Relaxed structures: Pnma MoO3(100) on P4mm BaTiO3(210)

5 cells of MoO3(100) on 2 of BaTiO3(210), with [02-1] along [001]; the film is strained by +3.8% and −3.9% in the plane and +0.4% along its normal. The learned potential PET-MAD placed the film on the substrate, for up to three pairs of terminations. DFT then relaxed up to 6 Å on each side of the interface, with the rest of the substrate held and the rest of the film rigid, and the same atoms of each slab alone.

The interface (22 Ba, 30 Mo, 156 O and 22 Ti atoms), relaxed in r2SCAN+rVV10:
230
Lattice="8.0758 0 0 0 8.891 0 0 0 53.76" pbc="T T F"
O 3.878 2.6 6.533
O 7.916 2.6 6.533
Ti 2.057 2.871 6.965
Ti 6.095 2.871 6.965
O 1.995 7.292 6.977
O 6.033 7.292 6.977
Ba 4.03 8.812 7.614
Ba 8.068 8.812 7.614
O 1.975 4.438 7.712
O 6.013 4.438 7.712
O 1.952 1.781 8.367
O 5.99 1.781 8.367
Ti 2.083 6.333 8.422
Ti 6.121 6.333 8.422
O 3.945 6.262 8.647
O 7.983 6.262 8.647
O 1.95 8.058 9.524
O 5.988 8.058 9.524
Ba 0.004 3.646 9.554
Ba 4.042 3.646 9.554
O 3.93 0.906 10.318
O 7.968 0.906 10.318
Ti 2.094 0.82 10.455
Ti 6.132 0.82 10.455
O 1.968 5.273 10.468
O 6.005 5.273 10.468
O 1.96 2.625 11.241
O 5.998 2.625 11.241
Ba 0.011 7.054 11.236
Ba 4.049 7.054 11.236
O 1.974 0 12.168
O 6.012 0 12.168
Ti 2.087 4.446 12.168
O 3.953 4.446 12.168
Ti 6.125 4.446 12.168
O 7.991 4.446 12.168
Ba 0.013 1.778 13.057
Ba 4.051 1.778 13.057
O 1.974 6.224 13.057
O 6.012 6.224 13.057
O 1.974 3.556 13.947
O 6.012 3.556 13.947
Ti 2.087 8.002 13.947
O 3.953 8.002 13.947
Ti 6.125 8.002 13.947
O 7.991 8.002 13.947
O 1.974 0.889 14.836
O 6.012 0.889 14.836
Ba 0.013 5.335 14.836
Ba 4.051 5.335 14.836
Ti 2.087 2.667 15.725
O 3.953 2.667 15.725
Ti 6.125 2.667 15.725
O 7.991 2.667 15.725
O 1.974 7.113 15.725
O 6.012 7.113 15.725
Ba 0.013 0 16.614
Ba 4.051 0 16.614
O 1.974 4.446 16.614
O 6.012 4.446 16.614
O 1.974 1.778 17.503
O 6.012 1.778 17.503
Ti 2.087 6.224 17.503
O 3.953 6.224 17.503
Ti 6.125 6.224 17.503
O 7.991 6.224 17.503
Ba 0.013 3.556 18.392
Ba 4.051 3.556 18.392
O 1.974 8.002 18.392
O 6.012 8.002 18.392
Ti 2.087 0.889 19.281
O 3.953 0.889 19.281
Ti 6.125 0.889 19.281
O 7.991 0.889 19.281
O 1.974 5.335 19.281
O 6.012 5.335 19.281
O 1.971 2.684 20.168
O 6.012 2.687 20.156
Ba 0.014 7.136 20.199
Ba 4.052 7.134 20.195
O 1.978 0.031 21.03
O 6.01 0.038 21.029
Ti 2.113 4.486 21.039
Ti 6.155 4.485 21.034
O 3.938 4.449 21.09
O 7.98 4.455 21.081
Ba 0.002 1.734 21.9
Ba 4.04 1.734 21.897
O 1.968 6.2 21.956
O 6.001 6.195 21.952
O 6.024 3.525 22.804
O 1.956 3.553 22.832
O 8.007 7.978 22.847
Ti 2.068 7.92 22.905
Ti 6.089 7.908 22.91
O 3.977 7.977 22.862
O 1.989 0.801 23.832
O 6.019 0.797 23.87
Ba 0.009 5.317 24.06
Ba 4.025 5.332 24.054
Ti 6.045 2.741 24.442
Ti 2.017 2.717 24.451
O 4.003 2.468 24.556
O 8.035 2.476 24.625
O 6.018 7.148 24.559
O 1.971 7.167 24.573
Ba 0.004 8.807 25.37
O 2.057 4.075 25.543
O 6.004 4.161 25.455
Ba 4.04 8.808 25.459
O 1.842 1.019 27.251
O 4.96 2.476 27.298
O 0.051 4.759 27.251
O 3.416 6.576 27.308
O 6.288 8.354 27.406
Mo 0.156 4.51 28.894
Mo 1.806 0.956 28.961
Mo 5.025 2.681 28.96
O 0.892 2.903 29.016
O 4.129 4.638 29.021
Mo 3.407 6.243 28.963
O 7.363 6.514 29.099
Mo 6.585 8.088 29.068
O 2.532 8.266 29.202
O 5.733 1.125 29.395
O 6.508 3.822 29.45
O 0.067 0.286 29.457
O 3.263 2.058 29.529
O 1.678 5.61 29.461
O 4.891 7.331 29.59
O 1.647 1.194 31.295
O 4.872 2.993 31.326
O 0.033 4.752 31.273
O 3.26 6.492 31.3
O 6.505 8.292 31.3
O 4.019 0.338 31.639
O 7.261 2.126 31.637
O 2.393 3.901 31.634
O 5.648 5.68 31.642
O 0.803 7.463 31.626
Mo 3.135 2.335 31.849
Mo 6.367 4.103 31.848
Mo 1.504 5.875 31.847
Mo 4.729 7.649 31.849
Mo 7.99 0.553 31.852
O 8.055 0.394 33.51
O 3.209 2.173 33.51
O 6.439 3.951 33.51
O 1.594 5.729 33.51
O 4.824 7.507 33.51
O 5.635 1.287 34.14
O 0.789 3.065 34.14
O 4.019 4.843 34.14
O 7.25 6.622 34.14
O 2.404 8.4 34.14
Mo 5.561 1.449 35.807
Mo 0.715 3.228 35.807
Mo 3.946 5.006 35.807
Mo 7.176 6.784 35.807
Mo 2.33 8.562 35.807
O 1.627 1.255 36.023
O 4.858 3.034 36.023
O 0.012 4.812 36.023
O 3.243 6.59 36.023
O 6.473 8.368 36.023
O 4.094 0.29 36.338
O 7.324 2.068 36.338
O 2.478 3.846 36.338
O 5.709 5.624 36.338
O 0.863 7.402 36.338
O 5.694 1.183 38.148
O 0.848 2.961 38.148
O 4.078 4.739 38.148
O 7.309 6.518 38.148
O 2.463 8.296 38.148
O 0.09 0.225 38.468
O 3.32 2.003 38.468
O 6.551 3.781 38.468
O 1.705 5.559 38.468
O 4.936 7.337 38.468
Mo 4.223 0.026 38.681
Mo 7.453 1.804 38.681
Mo 2.607 3.583 38.681
Mo 5.838 5.361 38.681
Mo 0.992 7.139 38.681
O 4.149 0.18 40.345
O 7.38 1.959 40.345
O 2.534 3.737 40.345
O 5.764 5.515 40.345
O 0.919 7.293 40.345
O 1.722 1.071 40.979
O 4.952 2.849 40.979
O 0.106 4.627 40.979
O 3.337 6.405 40.979
O 6.567 8.183 40.979
Mo 1.799 0.919 42.642
Mo 5.029 2.698 42.642
Mo 0.183 4.476 42.642
Mo 3.414 6.254 42.642
Mo 6.644 8.032 42.642
O 5.751 1.127 42.858
O 0.905 2.905 42.858
O 4.136 4.684 42.858
O 7.366 6.462 42.858
O 2.521 8.24 42.858
O 0.049 0.29 43.175
O 3.279 2.068 43.175
O 6.509 3.846 43.175
O 1.664 5.625 43.175
O 4.894 7.403 43.175
O 1.67 1.173 44.993
O 4.9 2.952 44.993
O 0.055 4.73 44.993
O 3.285 6.508 44.993
O 6.515 8.286 44.993
O 4.042 0.345 45.332
O 7.273 2.123 45.332
O 2.427 3.902 45.332
O 5.657 5.68 45.332
O 0.812 7.458 45.332
Mo 7.99 0.546 45.54
Mo 3.144 2.325 45.54
Mo 6.375 4.103 45.54
Mo 1.529 5.881 45.54
Mo 4.759 7.659 45.54
O 8.072 0.388 47.196
O 3.227 2.166 47.196
O 6.457 3.944 47.196
O 1.612 5.723 47.196
O 4.842 7.501 47.196

The strained slab of Pnma MoO3(100) alone (30 Mo and 90 O atoms), relaxed in r2SCAN+rVV10:
120
Lattice="8.0758 0 0 0 8.891 0 0 0 33.6" pbc="T T F"
O 1.728 1.104 6.912
O 4.959 2.882 6.912
O 0.113 4.66 6.912
O 3.343 6.439 6.912
O 6.574 8.217 6.912
Mo 1.804 0.955 8.569
Mo 5.035 2.734 8.569
Mo 0.189 4.512 8.569
Mo 3.42 6.29 8.569
Mo 6.65 8.068 8.569
O 5.758 1.158 8.786
O 0.913 2.937 8.786
O 4.144 4.715 8.786
O 7.373 6.493 8.786
O 2.527 8.271 8.786
O 0.051 0.327 9.106
O 3.281 2.105 9.106
O 6.511 3.884 9.106
O 1.666 5.662 9.106
O 4.897 7.439 9.106
O 1.663 1.222 10.93
O 4.894 3 10.93
O 0.049 4.779 10.93
O 3.279 6.557 10.93
O 6.509 8.335 10.93
O 4.04 0.389 11.244
O 7.27 2.167 11.244
O 2.424 3.945 11.244
O 5.655 5.724 11.244
O 0.809 7.502 11.244
Mo 7.986 0.594 11.462
Mo 3.141 2.373 11.462
Mo 6.371 4.151 11.462
Mo 1.526 5.929 11.462
Mo 4.756 7.707 11.462
O 8.063 0.443 13.123
O 3.217 2.221 13.123
O 6.448 3.999 13.123
O 1.602 5.777 13.123
O 4.833 7.555 13.123
O 5.643 1.335 13.754
O 0.797 3.114 13.754
O 4.028 4.892 13.754
O 7.258 6.67 13.754
O 2.413 8.448 13.754
Mo 5.569 1.498 15.421
Mo 0.724 3.276 15.421
Mo 3.954 5.054 15.421
Mo 7.184 6.832 15.421
Mo 2.339 8.61 15.421
O 1.636 1.304 15.636
O 4.866 3.082 15.636
O 0.021 4.86 15.636
O 3.251 6.638 15.636
O 6.481 8.416 15.636
O 4.102 0.338 15.952
O 7.332 2.116 15.952
O 2.487 3.894 15.952
O 5.717 5.672 15.952
O 0.872 7.451 15.952
O 5.702 1.231 17.762
O 0.856 3.009 17.762
O 4.087 4.788 17.762
O 7.317 6.566 17.762
O 2.471 8.344 17.762
O 0.098 0.273 18.082
O 3.329 2.051 18.082
O 6.559 3.829 18.082
O 1.714 5.607 18.082
O 4.944 7.386 18.082
Mo 4.231 0.074 18.294
Mo 7.461 1.853 18.294
Mo 2.616 3.631 18.294
Mo 5.846 5.409 18.294
Mo 1.001 7.187 18.294
O 4.157 0.229 19.959
O 7.388 2.007 19.959
O 2.542 3.785 19.959
O 5.773 5.563 19.959
O 0.927 7.341 19.959
O 1.73 1.119 20.593
O 4.96 2.897 20.593
O 0.115 4.675 20.593
O 3.345 6.453 20.593
O 6.575 8.232 20.593
Mo 1.807 0.968 22.256
Mo 5.037 2.746 22.256
Mo 0.192 4.524 22.256
Mo 3.422 6.302 22.256
Mo 6.652 8.08 22.256
O 5.759 1.176 22.472
O 0.914 2.954 22.472
O 4.144 4.732 22.472
O 7.374 6.51 22.472
O 2.529 8.288 22.472
O 0.057 0.338 22.789
O 3.287 2.116 22.789
O 6.518 3.895 22.789
O 1.672 5.673 22.789
O 4.903 7.451 22.789
O 1.678 1.222 24.607
O 4.909 3 24.607
O 0.063 4.778 24.607
O 3.293 6.556 24.607
O 6.524 8.334 24.607
O 4.051 0.393 24.946
O 7.281 2.172 24.946
O 2.435 3.95 24.946
O 5.666 5.728 24.946
O 0.82 7.506 24.946
Mo 7.998 0.595 25.154
Mo 3.152 2.373 25.154
Mo 6.383 4.151 25.154
Mo 1.537 5.929 25.154
Mo 4.768 7.707 25.154
O 0.005 0.436 26.81
O 3.235 2.214 26.81
O 6.465 3.992 26.81
O 1.62 5.771 26.81
O 4.85 7.549 26.81

The interface (22 Ba, 30 Mo, 156 O and 22 Ti atoms), relaxed in r2SCAN+rVV10:
230
Lattice="8.0758 0 0 0 8.891 0 0 0 53.76" pbc="T T F"
O 1.963 1.147 6.723
O 6.001 1.147 6.723
Ba 4.011 5.435 6.855
Ba 8.049 5.435 6.855
O 3.969 2.899 7.511
O 8.007 2.899 7.511
O 1.975 7.042 7.577
O 6.013 7.042 7.577
Ti 2.055 2.573 7.7
Ti 6.093 2.573 7.7
Ba 0.012 0.02 8.155
Ba 4.05 0.02 8.155
O 1.955 4.552 8.31
O 5.993 4.552 8.31
Ti 2.047 6.312 9.287
O 3.962 6.265 9.318
Ti 6.085 6.312 9.287
O 8 6.265 9.318
O 1.974 1.81 9.362
O 6.012 1.81 9.362
O 1.954 8.04 10.204
O 5.992 8.04 10.204
Ba 0.009 3.605 10.257
Ba 4.047 3.605 10.257
Ti 2.115 0.859 11.123
O 3.939 0.886 11.084
Ti 6.153 0.859 11.123
O 7.977 0.886 11.084
O 1.971 5.321 11.124
O 6.009 5.321 11.124
O 1.974 2.667 11.994
O 6.012 2.667 11.994
Ba 0.013 7.113 11.994
Ba 4.051 7.113 11.994
O 1.974 0 12.883
O 6.012 0 12.883
Ti 2.087 4.446 12.883
O 3.953 4.446 12.883
Ti 6.125 4.446 12.883
O 7.991 4.446 12.883
Ba 0.013 1.778 13.772
Ba 4.051 1.778 13.772
O 1.974 6.224 13.772
O 6.012 6.224 13.772
O 1.974 3.556 14.661
O 6.012 3.556 14.661
Ti 2.087 8.002 14.661
O 3.953 8.002 14.661
Ti 6.125 8.002 14.661
O 7.991 8.002 14.661
O 1.974 0.889 15.55
O 6.012 0.889 15.55
Ba 0.013 5.335 15.55
Ba 4.051 5.335 15.55
Ti 2.087 2.667 16.439
O 3.953 2.667 16.439
Ti 6.125 2.667 16.439
O 7.991 2.667 16.439
O 1.974 7.113 16.439
O 6.012 7.113 16.439
Ba 0.013 0 17.328
Ba 4.051 0 17.328
O 1.974 4.446 17.328
O 6.012 4.446 17.328
O 1.974 1.778 18.217
O 6.012 1.778 18.217
Ti 2.087 6.224 18.217
O 3.953 6.224 18.217
Ti 6.125 6.224 18.217
O 7.991 6.224 18.217
Ba 0.013 3.556 19.106
Ba 4.051 3.556 19.106
O 1.974 8.002 19.106
O 6.012 8.002 19.106
Ti 2.087 0.889 19.995
O 3.953 0.889 19.995
Ti 6.125 0.889 19.995
O 7.991 0.889 19.995
O 1.974 5.335 19.995
O 6.012 5.335 19.995
O 1.967 2.698 20.909
O 6.004 2.701 20.916
Ba 0.011 7.151 20.917
Ba 4.046 7.152 20.919
O 1.973 0.044 21.681
O 6.008 0.058 21.696
Ti 6.133 4.515 21.725
O 3.941 4.425 21.839
O 7.969 4.438 21.817
Ti 2.097 4.487 21.755
Ba 0.003 1.707 22.602
Ba 4.065 1.718 22.641
O 1.964 6.183 22.632
O 5.992 6.172 22.634
O 3.976 7.965 23.504
O 7.986 7.972 23.494
O 1.913 3.585 23.687
Ti 2.083 7.914 23.708
Ti 6.104 7.915 23.745
O 6.027 3.576 23.782
O 1.988 0.907 24.331
O 6.011 0.902 24.473
Ba 0.013 5.419 24.539
Ba 4.02 5.394 24.57
Ti 2.037 2.453 25.145
Ti 6.195 2.492 25.205
O 6.053 6.945 25.183
O 1.987 7.007 25.181
O 3.813 2.78 25.449
O 8.011 2.694 25.488
O 5.825 3.271 27.144
O 7.408 8.655 27.114
O 2.189 1.582 27.164
O 1.032 4.878 27.198
O 4.065 6.652 27.184
Mo 2.362 1.619 28.848
Mo 0.82 5.154 28.849
Mo 4.016 6.968 28.824
Mo 7.264 8.72 28.767
Mo 5.651 3.374 28.851
O 0.064 6.732 28.913
O 3.29 8.563 28.9
O 6.536 1.415 29.004
O 4.913 4.935 29.03
O 1.696 3.195 29.179
O 4.151 2.25 29.282
O 5.764 7.599 29.306
O 0.917 0.47 29.394
O 7.39 4.048 29.371
O 2.532 5.839 29.4
O 2.556 1.339 31.148
O 5.775 3.117 31.11
O 4.165 6.696 31.13
O 0.929 4.919 31.159
O 7.395 8.44 31.16
O 5.021 0.414 31.478
O 0.169 2.192 31.49
O 3.407 3.968 31.48
O 6.619 5.74 31.48
O 1.794 7.524 31.491
Mo 1.058 0.204 31.698
Mo 4.29 1.988 31.698
Mo 7.527 3.772 31.697
Mo 2.69 5.551 31.697
Mo 5.916 7.328 31.698
O 0.987 0.363 33.358
O 4.218 2.141 33.358
O 7.448 3.919 33.358
O 2.603 5.697 33.358
O 5.833 7.476 33.358
O 6.638 1.248 33.989
O 1.792 3.026 33.989
O 5.023 4.805 33.989
O 0.177 6.583 33.989
O 3.408 8.361 33.989
Mo 6.712 1.086 35.655
Mo 1.866 2.864 35.655
Mo 5.096 4.642 35.655
Mo 0.251 6.42 35.655
Mo 3.481 8.199 35.655
O 2.569 1.28 35.871
O 5.8 3.058 35.871
O 0.954 4.836 35.871
O 4.184 6.615 35.871
O 7.415 8.393 35.871
O 4.949 0.467 36.187
O 0.103 2.246 36.187
O 3.333 4.024 36.187
O 6.564 5.802 36.187
O 1.718 7.58 36.187
O 6.579 1.352 37.997
O 1.734 3.13 37.997
O 4.964 4.909 37.997
O 0.118 6.687 37.997
O 3.349 8.465 37.997
O 0.876 0.532 38.317
O 4.107 2.311 38.317
O 7.337 4.089 38.317
O 2.491 5.867 38.317
O 5.722 7.645 38.317
Mo 4.819 0.731 38.529
Mo 8.05 2.509 38.529
Mo 3.204 4.287 38.529
Mo 6.435 6.065 38.529
Mo 1.589 7.844 38.529
O 4.893 0.577 40.194
O 0.048 2.355 40.194
O 3.278 4.133 40.194
O 6.508 5.911 40.194
O 1.663 7.689 40.194
O 2.475 1.465 40.827
O 5.705 3.243 40.827
O 0.86 5.021 40.827
O 4.09 6.799 40.827
O 7.321 8.578 40.827
Mo 2.398 1.616 42.491
Mo 5.628 3.394 42.491
Mo 0.783 5.172 42.491
Mo 4.013 6.95 42.491
Mo 7.244 8.729 42.491
O 6.522 1.408 42.707
O 1.676 3.186 42.707
O 4.907 4.964 42.707
O 0.061 6.743 42.707
O 3.291 8.521 42.707
O 0.917 0.467 43.024
O 4.148 2.245 43.024
O 7.378 4.024 43.024
O 2.533 5.802 43.024
O 5.763 7.58 43.024
O 2.527 1.362 44.842
O 5.757 3.14 44.842
O 0.912 4.918 44.842
O 4.142 6.696 44.842
O 7.372 8.475 44.842
O 5 0.412 45.181
O 0.154 2.19 45.181
O 3.385 3.968 45.181
O 6.615 5.747 45.181
O 1.77 7.525 45.181
Mo 1.052 0.211 45.389
Mo 4.283 1.989 45.389
Mo 7.513 3.767 45.389
Mo 2.668 5.545 45.389
Mo 5.898 7.324 45.389
O 0.97 0.369 47.045
O 4.2 2.147 47.045
O 7.43 3.926 47.045
O 2.585 5.704 47.045
O 5.815 7.482 47.045
